Relaxed structures from a DFT study of an NbOI2-type monolayer of NbOBr2; at +4% biaxial strain

They can include metastable forms, forms that only their symmetry keeps from distorting, and reference structures, such as a clean host or a free molecule. Many lattices were held, and may come from another functional.

A free-standing sheet (4 Br, 2 Nb and 2 O atoms), relaxed in r2SCAN+rVV10:
8
Lattice="4.0239 0 0 0 7.2788 0 0 0 19" pbc="T T F"
Br 0.051 0 7.432
Br 0.051 3.639 7.783
Nb 0.051 1.551 9.5
O 2.063 1.57 9.5
Nb 0.051 5.728 9.5
O 2.063 5.709 9.5
Br 0.051 3.639 11.217
Br 0.051 0 11.568

A free-standing sheet (4 Br, 2 Nb and 2 O atoms), relaxed in r2SCAN+rVV10:
8
Lattice="4.0239 0 0 0 7.2788 0 0 0 19" pbc="T T F"
Br 0 0 7.47
Br 3.995 3.639 7.823
Nb 0.234 1.55 9.533
O 2.011 1.577 9.533
Nb 0.234 5.728 9.533
O 2.011 5.702 9.533
Br 3.995 3.64 11.243
Br 0 0 11.596

A free-standing sheet (4 Br, 2 Nb and 2 O atoms), relaxed in r2SCAN+rVV10:
8
Lattice="4.0239 0 0 0 7.2788 0 0 0 19" pbc="T T F"
Br 0.051 0 7.428
Br 0.051 3.639 7.795
O 2.091 1.544 9.5
Nb 3.872 1.544 9.5
Nb 0.255 5.735 9.5
O 2.036 5.735 9.5
Br 0.051 3.639 11.205
Br 0.051 0 11.572

A free-standing sheet (4 Br, 2 Nb and 2 O atoms), relaxed in r2SCAN+rVV10 while held at one point of the path of reversal:
8
Lattice="4.0239 0 0 0 7.2788 0 0 0 19" pbc="T T F"
Br 0.051 0 7.461
Br 0.051 3.639 7.828
O 2.091 1.544 9.533
Nb 3.872 1.544 9.533
Nb 0.255 5.735 9.533
O 2.036 5.734 9.533
Br 0.051 3.639 11.237
Br 0.051 0 11.605

A free-standing sheet (4 Br, 2 Nb and 2 O atoms), relaxed in r2SCAN:
8
Lattice="4.0407 0 0 0 7.3143 0 0 0 19" pbc="T T F"
Br 0.051 0 7.435
Br 0.051 3.657 7.786
Nb 0.051 1.558 9.5
O 2.072 1.577 9.5
O 2.072 5.737 9.5
Nb 0.051 5.756 9.5
Br 0.051 3.657 11.214
Br 0.051 0 11.565

A free-standing sheet (4 Br, 2 Nb and 2 O atoms), relaxed in r2SCAN:
8
Lattice="4.0407 0 0 0 7.3143 0 0 0 19" pbc="T T F"
Br 0.001 0 7.473
Br 4.014 3.657 7.826
Nb 0.24 1.558 9.533
O 2.013 1.584 9.533
O 2.013 5.73 9.533
Nb 0.24 5.756 9.533
Br 4.013 3.658 11.24
Br 0 0 11.593

A free-standing sheet (4 Br, 2 Nb and 2 O atoms), relaxed in r2SCAN:
8
Lattice="4.0407 0 0 0 7.3143 0 0 0 19" pbc="T T F"
Br 0.051 0 7.431
Br 0.051 3.657 7.798
O 2.108 1.55 9.5
Nb 3.884 1.551 9.5
Nb 0.26 5.763 9.5
O 2.036 5.764 9.5
Br 0.051 3.657 11.202
Br 0.051 0 11.569

A free-standing sheet (4 Br, 2 Nb and 2 O atoms), relaxed in r2SCAN while held at one point of the path of reversal:
8
Lattice="4.0407 0 0 0 7.3143 0 0 0 19" pbc="T T F"
Br 0.051 0 7.464
Br 0.051 3.657 7.831
O 2.108 1.551 9.533
Nb 3.884 1.551 9.533
Nb 0.26 5.763 9.533
O 2.036 5.764 9.533
Br 0.051 3.658 11.234
Br 0.052 0 11.602

A free-standing sheet (4 Br, 2 Nb and 2 O atoms), relaxed in PBEsol:
8
Lattice="4.0181 0 0 0 7.2442 0 0 0 19" pbc="T T F"
Br 0.051 0 7.451
Br 0.051 3.622 7.802
Nb 0.051 1.549 9.5
O 2.06 1.569 9.5
Nb 0.051 5.695 9.5
O 2.06 5.675 9.5
Br 0.051 3.622 11.198
Br 0.051 0 11.549

A free-standing sheet (4 Br, 2 Nb and 2 O atoms), relaxed in PBEsol:
8
Lattice="4.0181 0 0 0 7.2442 0 0 0 19" pbc="T T F"
Br 0.001 0 7.49
Br 3.987 3.622 7.842
Nb 0.23 1.55 9.533
O 2.013 1.577 9.533
Nb 0.231 5.694 9.533
O 2.013 5.667 9.533
Br 3.987 3.622 11.223
Br 0.001 0 11.575

A free-standing sheet (4 Br, 2 Nb and 2 O atoms), relaxed in PBEsol:
8
Lattice="4.0181 0 0 0 7.2442 0 0 0 19" pbc="T T F"
Br 0.051 0 7.448
Br 0.051 3.622 7.815
O 2.079 1.543 9.5
Nb 3.866 1.542 9.5
Nb 0.254 5.702 9.5
O 2.041 5.701 9.5
Br 0.051 3.622 11.185
Br 0.051 0 11.552

A free-standing sheet (4 Br, 2 Nb and 2 O atoms), relaxed in PBEsol while held at one point of the path of reversal:
8
Lattice="4.0181 0 0 0 7.2442 0 0 0 19" pbc="T T F"
Br 0.051 0 7.481
Br 0.051 3.622 7.848
O 2.079 1.544 9.533
Nb 3.866 1.543 9.533
Nb 0.255 5.702 9.533
O 2.041 5.701 9.533
Br 0.052 3.622 11.217
Br 0.051 0 11.584

A free-standing sheet (4 Br, 2 Nb and 2 O atoms), relaxed in LDA:
8
Lattice="3.9665 0 0 0 7.179 0 0 0 19" pbc="T T F"
Br 0.05 0 7.46
Br 0.05 3.589 7.81
Nb 0.05 1.536 9.5
O 2.034 1.556 9.5
Nb 0.05 5.643 9.5
O 2.034 5.622 9.5
Br 0.05 3.589 11.19
Br 0.05 0 11.54

A free-standing sheet (4 Br, 2 Nb and 2 O atoms), relaxed in LDA:
8
Lattice="3.9665 0 0 0 7.179 0 0 0 19" pbc="T T F"
Br 0.002 0 7.499
Br 3.937 3.59 7.851
Nb 0.207 1.538 9.533
O 2.005 1.562 9.533
Nb 0.207 5.641 9.533
O 2.005 5.617 9.533
Br 3.937 3.59 11.215
Br 0.002 0 11.566

A free-standing sheet (4 Br, 2 Nb and 2 O atoms), relaxed in LDA:
8
Lattice="3.9665 0 0 0 7.179 0 0 0 19" pbc="T T F"
Br 0.05 0 7.459
Br 0.05 3.589 7.824
O 2.032 1.534 9.5
Nb 3.834 1.531 9.5
Nb 0.234 5.648 9.5
O 2.036 5.645 9.5
Br 0.05 3.589 11.176
Br 0.05 0 11.541

A free-standing sheet (4 Br, 2 Nb and 2 O atoms), relaxed in LDA while held at one point of the path of reversal:
8
Lattice="3.9665 0 0 0 7.179 0 0 0 19" pbc="T T F"
Br 0.051 0 7.492
Br 0.051 3.59 7.857
O 2.032 1.534 9.533
Nb 3.833 1.531 9.533
Nb 0.234 5.648 9.533
O 2.036 5.645 9.533
Br 0.05 3.589 11.209
Br 0.05 0 11.574
